Relaxed point defects in SiF4 (I-43m)

Each is one defect in a periodic cell, named by the atoms that it adds and removes. Nearby atoms may have rearranged, and its site needn't be the most stable one. Unless it was free, the lattice is the bulk crystal's, which may come from another functional.

One Si vacancy (F64Si15), relaxed in r2SCAN+rVV10:
79
Lattice="0 0 -10.4844 0 10.4844 0 10.4844 10.4844 -10.4844" pbc="T T T"
F 9.576 14.878 -19.998
F 8.874 12.269 -19.184
F 8.876 17.594 -19.247
F 8.648 8.85 -17.42
F 8.629 14.061 -17.392
F 9.576 11.455 -16.575
F 9.567 16.633 -16.631
Si 10.46 15.692 -15.761
Si 5.228 10.473 -15.705
Si 10.464 10.491 -15.727
F 6.236 11.311 -14.855
F 6.256 16.549 -14.904
F 4.359 4.377 -14.785
F 4.323 9.628 -14.754
F 9.552 9.637 -14.791
F 9.567 14.822 -14.82
F 6.932 8.657 -14.112
F 6.994 13.936 -14.071
F 8.792 17.393 -14.06
F 3.582 7.019 -13.95
F 8.876 12.206 -13.859
F 3.568 12.255 -13.942
Si 7.837 18.268 -13.185
Si 7.854 13.093 -13.08
F 8.69 8.701 -12.267
F 6.932 17.341 -12.312
F 3.389 3.601 -12.183
F 6.931 12.164 -12.232
F 3.316 8.824 -12.145
F 8.648 14.033 -12.119
F 6.025 9.517 -11.451
F 6.014 14.79 -11.445
F 4.323 6.215 -11.341
F 4.36 11.443 -11.331
F 9.552 16.662 -11.331
F 9.404 10.924 -11.031
F 1.819 10.359 -10.61
Si 5.228 5.264 -10.495
Si 5.256 10.479 -10.49
Si 10.464 15.727 -10.478
F 9.404 9.937 -10.045
F 1.261 11.264 -9.705
F 6.277 11.314 -9.655
F 6.236 16.598 -9.657
F 0.98 6.089 -9.631
F 4.335 4.421 -9.531
F 4.36 9.638 -9.526
F 1.771 3.426 -8.85
F 6.931 8.737 -8.805
F 6.953 13.947 -8.823
F 3.568 7.027 -8.713
F 1.583 8.637 -8.683
F 3.739 12.294 -8.675
Si 7.854 7.889 -7.876
Si 2.677 13.103 -7.866
Si 7.855 13.101 -7.868
Si 2.575 7.822 -7.805
F 1.771 12.119 -7.059
F 6.953 12.145 -7.021
F 6.994 17.383 -7.033
F 3.405 3.594 -6.89
F 1.764 6.818 -6.923
F 3.389 8.786 -6.884
F 0.793 4.266 -6.218
F 0.78 9.536 -6.182
F 6.014 9.524 -6.178
F 6.038 14.752 -6.217
F 4.359 6.184 -6.107
F 4.335 11.438 -6.063
Si 5.251 15.705 -5.264
F 0.94 6.077 -4.408
F 0.98 11.338 -4.395
F 1.764 3.561 -3.666
F 1.66 8.704 -3.577
Si 2.575 2.679 -2.663
Si 2.565 7.854 -2.63
F 1.583 1.801 -1.847
F 1.66 6.908 -1.78
F 0.78 4.303 -0.948
